Relaxed structures: Im-3m Cs(111) on I41/amd Mo2N(100)

1 cell of Cs(111) on 2 of Mo2N(100), with [1-10] along [010]; the film is strained by +4.9% and −2.3% in the plane and −1.1% along its normal. The learned potential PET-MAD placed the film on the substrate, for up to three pairs of terminations. DFT then relaxed up to 6 Å on each side of the interface, with the rest of the substrate held and the rest of the film rigid, and the same atoms of each slab alone.

The interface (Cs7Mo48N24), relaxed in r2SCAN+rVV10:
79
Lattice="-8.5105 0 0 -4.2552 -7.9133 0 0 0 36" pbc="T T F"
N -10.639 -7.761 6.558
N -6.383 -7.761 6.558
N -8.511 -2.146 6.557
N -4.256 -2.146 6.557
Mo -6.382 -1.94 6.848
Mo -2.127 -1.94 6.848
Mo -8.512 -0.049 6.851
Mo -4.257 -0.049 6.851
Mo -10.639 -5.778 6.956
Mo -6.383 -5.778 6.956
Mo -8.508 -4.122 6.956
Mo -4.253 -4.122 6.956
Mo -8.514 -1.908 8.809
Mo -4.259 -1.908 8.809
Mo -6.379 -0.078 8.806
Mo -2.124 -0.078 8.806
Mo -8.51 -6.163 8.948
Mo -4.255 -6.163 8.948
N -10.639 -5.869 8.942
N -6.384 -5.869 8.942
N -8.51 -4.031 8.941
N -4.255 -4.031 8.941
Mo -6.38 -3.735 8.944
Mo -2.125 -3.735 8.944
Mo -8.508 -7.783 11.05
Mo -4.253 -7.783 11.05
Mo -10.639 -5.835 11.044
Mo -6.384 -5.835 11.044
Mo -8.509 -4.058 11.045
Mo -4.254 -4.058 11.045
Mo -6.384 -2.108 11.05
Mo -2.128 -2.108 11.05
N -8.517 -1.959 10.958
N -4.261 -1.959 10.958
N -6.385 -0.022 10.957
N -2.13 -0.022 10.957
Mo -8.505 -6.061 13.132
Mo -4.25 -6.056 13.11
Mo -6.385 -3.828 13.116
Mo -2.135 -3.827 13.105
Mo -8.507 -1.894 13.107
Mo -4.26 -1.897 13.108
Mo -6.377 -0.075 13.108
Mo -2.131 -0.08 13.105
N -10.636 -5.914 13.182
N -6.379 -5.917 13.182
N -8.514 -3.97 13.175
N -4.259 -3.97 13.173
Mo -8.52 -7.752 15.193
Mo -4.26 -7.721 15.202
Mo -6.371 -2.155 15.196
Mo -2.128 -2.165 15.198
Mo -10.642 -5.866 15.302
Mo -6.419 -5.882 15.303
Mo -8.485 -4.019 15.304
Mo -4.248 -4.048 15.328
N -4.248 -1.964 15.287
N -8.499 -1.937 15.252
N -6.389 -0.031 15.277
N -2.14 -0.044 15.265
Mo -8.508 -1.747 17.247
Mo -4.271 -5.977 17.312
Mo -8.54 -5.844 17.3
Mo -10.609 -3.961 17.305
Mo -6.362 -4.031 17.316
Mo -4.27 -1.808 17.291
Mo -6.371 -0.158 17.28
Mo -2.127 -0.195 17.269
N -4.231 -3.864 17.533
N -8.47 -3.773 17.547
N -6.431 -6.096 17.597
N -10.659 -6.045 17.581
Cs -8.166 -2.373 20.55
Cs -7.924 -7.097 20.601
Cs -3.91 -4.081 20.589
Cs -12.187 -7.455 24.27
Cs -7.936 -4.9 26.179
Cs -3.68 -2.348 27.824
Cs -12.179 -7.611 29.424

The strained slab of Im-3m Cs(111) alone (Cs7), relaxed in r2SCAN+rVV10:
7
Lattice="-8.5105 0 0 -4.2552 -7.9133 0 0 0 24" pbc="T T F"
Cs -12.279 -7.378 6.855
Cs -8.028 -4.757 8.529
Cs -3.77 -2.216 10.19
Cs -12.282 -7.549 11.991
Cs -8.031 -4.994 13.9
Cs -3.775 -2.442 15.545
Cs -12.275 -7.705 17.145
